Relaxed structures from a DFT study of NH2 adsorbed on Rh(111) precovered with 6.0 NH per nm²

They can include metastable forms and reference structures, such as a clean host or a free molecule. Learned potentials proposed many of the starting structures, and made any amorphous part.

A slab (H8N7Rh64), relaxed in rev-vdW-DF2 with the first 32 atoms held:
79
Lattice="10.7803 0 0 -5.3901 9.336 0 0 0 22.5" pbc="T T F"
Rh 0 1.556 6
Rh 2.695 1.556 6
Rh 5.39 1.556 6
Rh 8.085 1.556 6
Rh -1.347 3.89 6
Rh 1.347 3.89 6
Rh 4.043 3.89 6
Rh 6.738 3.89 6
Rh -2.695 6.224 6
Rh 0 6.224 6
Rh 2.695 6.224 6
Rh 5.39 6.224 6
Rh -4.043 8.558 6
Rh -1.348 8.558 6
Rh 1.348 8.558 6
Rh 4.043 8.558 6
Rh 1.347 0.778 8.2
Rh 4.043 0.778 8.2
Rh 6.738 0.778 8.2
Rh 9.433 0.778 8.2
Rh 0 3.112 8.2
Rh 2.695 3.112 8.2
Rh 5.39 3.112 8.2
Rh 8.085 3.112 8.2
Rh -1.347 5.446 8.2
Rh 1.347 5.446 8.2
Rh 4.043 5.446 8.2
Rh 6.738 5.446 8.2
Rh -2.695 7.78 8.2
Rh 0 7.78 8.2
Rh 2.695 7.78 8.2
Rh 5.39 7.78 8.2
Rh 2.688 4.67 10.328
Rh -2.691 9.333 10.35
Rh 2.69 9.328 10.349
Rh 0.002 0.003 10.389
Rh 5.39 0.004 10.423
Rh 1.348 2.337 10.382
Rh 4.044 2.332 10.37
Rh 6.742 2.337 10.383
Rh 9.432 2.328 10.351
Rh -0.004 4.677 10.389
Rh 5.39 4.67 10.386
Rh 8.075 4.653 10.395
Rh -4.045 7.009 10.359
Rh -1.353 7.004 10.371
Rh 1.355 7.001 10.376
Rh 4.043 7.006 10.388
Rh 3.979 3.887 12.542
Rh 2.732 1.527 12.58
Rh 8.106 1.527 12.55
Rh -0.001 1.578 12.589
Rh 5.405 1.635 12.564
Rh -1.308 3.883 12.607
Rh -2.713 6.158 12.576
Rh 2.736 6.199 12.568
Rh -0.05 6.262 12.581
Rh 5.403 6.284 12.622
Rh 4.074 8.544 12.604
Rh -4.064 8.588 12.616
Rh 1.362 8.539 12.736
Rh -1.361 8.551 12.739
Rh 6.751 3.836 12.838
Rh 1.342 3.902 12.76
N 8.179 0.04 13.862
N 2.611 0.051 13.874
N -0.058 3.064 13.893
N 2.778 4.727 13.876
N 6.731 5.53 13.873
N -0.002 7.708 13.916
N 5.968 2.584 14.303
H 8.249 0.042 14.887
H 2.551 0.096 14.898
H 6.666 2.11 14.882
H -0.11 3.039 14.917
H 5.24 3 14.891
H 2.842 4.786 14.9
H 6.76 5.6 14.897
H -0.015 7.653 14.942

A slab (H8N7Rh64), relaxed in rev-vdW-DF2 with the first 32 atoms held:
79
Lattice="10.7803 0 0 -5.3901 9.336 0 0 0 22.5" pbc="T T F"
Rh 0 1.556 6
Rh 2.695 1.556 6
Rh 5.39 1.556 6
Rh 8.085 1.556 6
Rh -1.347 3.89 6
Rh 1.347 3.89 6
Rh 4.043 3.89 6
Rh 6.738 3.89 6
Rh -2.695 6.224 6
Rh 0 6.224 6
Rh 2.695 6.224 6
Rh 5.39 6.224 6
Rh -4.043 8.558 6
Rh -1.348 8.558 6
Rh 1.348 8.558 6
Rh 4.043 8.558 6
Rh 1.347 0.778 8.2
Rh 4.043 0.778 8.2
Rh 6.738 0.778 8.2
Rh 9.433 0.778 8.2
Rh 0 3.112 8.2
Rh 2.695 3.112 8.2
Rh 5.39 3.112 8.2
Rh 8.085 3.112 8.2
Rh -1.347 5.446 8.2
Rh 1.347 5.446 8.2
Rh 4.043 5.446 8.2
Rh 6.738 5.446 8.2
Rh -2.695 7.78 8.2
Rh 0 7.78 8.2
Rh 2.695 7.78 8.2
Rh 5.39 7.78 8.2
Rh 1.353 7.003 10.339
Rh 5.393 9.323 10.341
Rh 5.391 0.007 10.379
Rh 8.08 -0.001 10.37
Rh -1.35 2.341 10.378
Rh 1.343 2.331 10.386
Rh 4.041 2.342 10.394
Rh 6.739 2.332 10.367
Rh -2.685 4.665 10.403
Rh -0.003 4.679 10.366
Rh 2.686 4.662 10.381
Rh 5.403 4.66 10.385
Rh -1.352 7.008 10.386
Rh 4.044 6.993 10.412
Rh 6.734 6.992 10.352
Rh -2.695 9.333 10.354
Rh 0.036 1.502 12.563
Rh 2.677 1.569 12.62
Rh 1.293 3.833 12.61
Rh 3.984 3.93 12.589
Rh 6.786 3.862 12.561
Rh -1.295 3.982 12.626
Rh -2.677 6.222 12.607
Rh -0.017 6.275 12.566
Rh -4.038 8.538 12.595
Rh 1.355 8.524 12.569
Rh -1.359 8.596 12.582
Rh 4.047 8.618 12.559
Rh 5.38 1.574 12.738
Rh 8.091 1.558 12.734
Rh 2.685 6.234 12.743
Rh 5.402 6.214 12.735
N 3.966 0.755 13.879
N 9.513 0.758 13.878
N 6.745 2.436 13.905
N 4.038 5.38 13.914
N -3.955 7.04 13.867
N 1.259 7.052 13.874
N 0.006 3.859 14.238
H -0.038 3.015 14.815
H 0.072 4.695 14.826
H 3.921 0.709 14.903
H 9.53 0.668 14.901
H 6.756 2.5 14.931
H 4.031 5.329 14.94
H -3.898 7.092 14.891
H 1.221 7.14 14.898

A slab (H8N7Rh64), relaxed in rev-vdW-DF2 with the first 32 atoms held:
79
Lattice="10.7803 0 0 -5.3901 9.336 0 0 0 22.5" pbc="T T F"
Rh 0 1.556 6
Rh 2.695 1.556 6
Rh 5.39 1.556 6
Rh 8.085 1.556 6
Rh -1.347 3.89 6
Rh 1.347 3.89 6
Rh 4.043 3.89 6
Rh 6.738 3.89 6
Rh -2.695 6.224 6
Rh 0 6.224 6
Rh 2.695 6.224 6
Rh 5.39 6.224 6
Rh -4.043 8.558 6
Rh -1.348 8.558 6
Rh 1.348 8.558 6
Rh 4.043 8.558 6
Rh 1.347 0.778 8.2
Rh 4.043 0.778 8.2
Rh 6.738 0.778 8.2
Rh 9.433 0.778 8.2
Rh 0 3.112 8.2
Rh 2.695 3.112 8.2
Rh 5.39 3.112 8.2
Rh 8.085 3.112 8.2
Rh -1.347 5.446 8.2
Rh 1.347 5.446 8.2
Rh 4.043 5.446 8.2
Rh 6.738 5.446 8.2
Rh -2.695 7.78 8.2
Rh 0 7.78 8.2
Rh 2.695 7.78 8.2
Rh 5.39 7.78 8.2
Rh 10.768 0.002 10.342
Rh 6.736 2.335 10.339
Rh 2.696 4.675 10.328
Rh 6.733 7.004 10.327
Rh 8.083 0.008 10.378
Rh -1.344 2.348 10.413
Rh 1.358 2.32 10.384
Rh 4.046 2.339 10.377
Rh -2.69 4.672 10.387
Rh 0.013 4.668 10.375
Rh 5.394 4.67 10.376
Rh -1.337 7 10.406
Rh 1.339 6.994 10.364
Rh 4.036 7.002 10.436
Rh -2.708 9.327 10.368
Rh -0.001 9.331 10.383
Rh -2.722 6.251 12.54
Rh 1.37 8.542 12.55
Rh 2.711 1.542 12.599
Rh 0.008 1.617 12.605
Rh 8.071 1.581 12.59
Rh 1.381 3.846 12.57
Rh -1.302 3.924 12.598
Rh 4.046 3.936 12.563
Rh 6.735 3.887 12.58
Rh 5.407 6.198 12.592
Rh -1.378 8.592 12.603
Rh 4.02 8.612 12.59
Rh 5.399 1.556 12.762
Rh -0.068 6.227 12.826
Rh 2.719 6.239 12.782
Rh -4.076 8.562 12.766
N 10.668 0.117 13.856
N 3.982 0.754 13.891
N 6.817 2.405 13.873
N 2.714 4.55 13.858
N 6.746 6.89 13.869
N 1.331 7.143 13.895
N -0.808 4.958 14.306
H 10.612 0.117 14.882
H 3.918 0.728 14.915
H 6.885 2.444 14.897
H -0.092 4.52 14.893
H 2.75 4.482 14.883
H -1.574 5.316 14.882
H 6.706 6.852 14.895
H 1.333 7.199 14.921

A slab (H8N7Rh64), relaxed in rev-vdW-DF2 with the first 32 atoms held:
79
Lattice="10.7803 0 0 -5.3901 9.336 0 0 0 22.5" pbc="T T F"
Rh 0 1.556 6
Rh 2.695 1.556 6
Rh 5.39 1.556 6
Rh 8.085 1.556 6
Rh -1.347 3.89 6
Rh 1.347 3.89 6
Rh 4.043 3.89 6
Rh 6.738 3.89 6
Rh -2.695 6.224 6
Rh 0 6.224 6
Rh 2.695 6.224 6
Rh 5.39 6.224 6
Rh -4.043 8.558 6
Rh -1.348 8.558 6
Rh 1.348 8.558 6
Rh 4.043 8.558 6
Rh 1.347 0.778 8.2
Rh 4.043 0.778 8.2
Rh 6.738 0.778 8.2
Rh 9.433 0.778 8.2
Rh 0 3.112 8.2
Rh 2.695 3.112 8.2
Rh 5.39 3.112 8.2
Rh 8.085 3.112 8.2
Rh -1.347 5.446 8.2
Rh 1.347 5.446 8.2
Rh 4.043 5.446 8.2
Rh 6.738 5.446 8.2
Rh -2.695 7.78 8.2
Rh 0 7.78 8.2
Rh 2.695 7.78 8.2
Rh 5.39 7.78 8.2
Rh 1.349 2.322 10.338
Rh 6.74 2.334 10.324
Rh 2.693 4.665 10.349
Rh 6.732 7 10.341
Rh -0.001 0.002 10.359
Rh 5.387 0.002 10.365
Rh 8.078 0.014 10.377
Rh -1.339 2.335 10.44
Rh 4.043 2.333 10.383
Rh -2.686 4.665 10.372
Rh 0 4.671 10.378
Rh 5.388 4.667 10.375
Rh -1.347 7.008 10.38
Rh 1.339 6.993 10.403
Rh 4.043 7.016 10.377
Rh -2.711 9.329 10.421
Rh 1.372 3.885 12.531
Rh -2.737 6.223 12.512
Rh 2.751 1.541 12.61
Rh 8.056 1.54 12.6
Rh 5.364 1.58 12.629
Rh -1.333 3.939 12.576
Rh 4.038 3.901 12.582
Rh 6.778 3.86 12.591
Rh 2.737 6.213 12.616
Rh 1.37 8.514 12.593
Rh -1.315 8.6 12.621
Rh 3.979 8.579 12.588
Rh -0.013 1.59 12.729
Rh 5.395 6.18 12.739
Rh -4.032 8.55 12.747
Rh 0.016 6.165 12.83
N 6.73 2.335 13.838
N 1.454 2.414 13.832
N 3.982 5.379 13.891
N -3.938 6.919 13.891
N 0.025 7.859 13.874
N 5.26 9.316 13.861
N -0.784 4.922 14.3
H 6.731 2.348 14.864
H 1.516 2.386 14.858
H -0.092 4.449 14.886
H -1.521 5.33 14.881
H 3.942 5.341 14.915
H -3.917 6.92 14.919
H 0.039 7.916 14.899
H 5.242 9.285 14.888
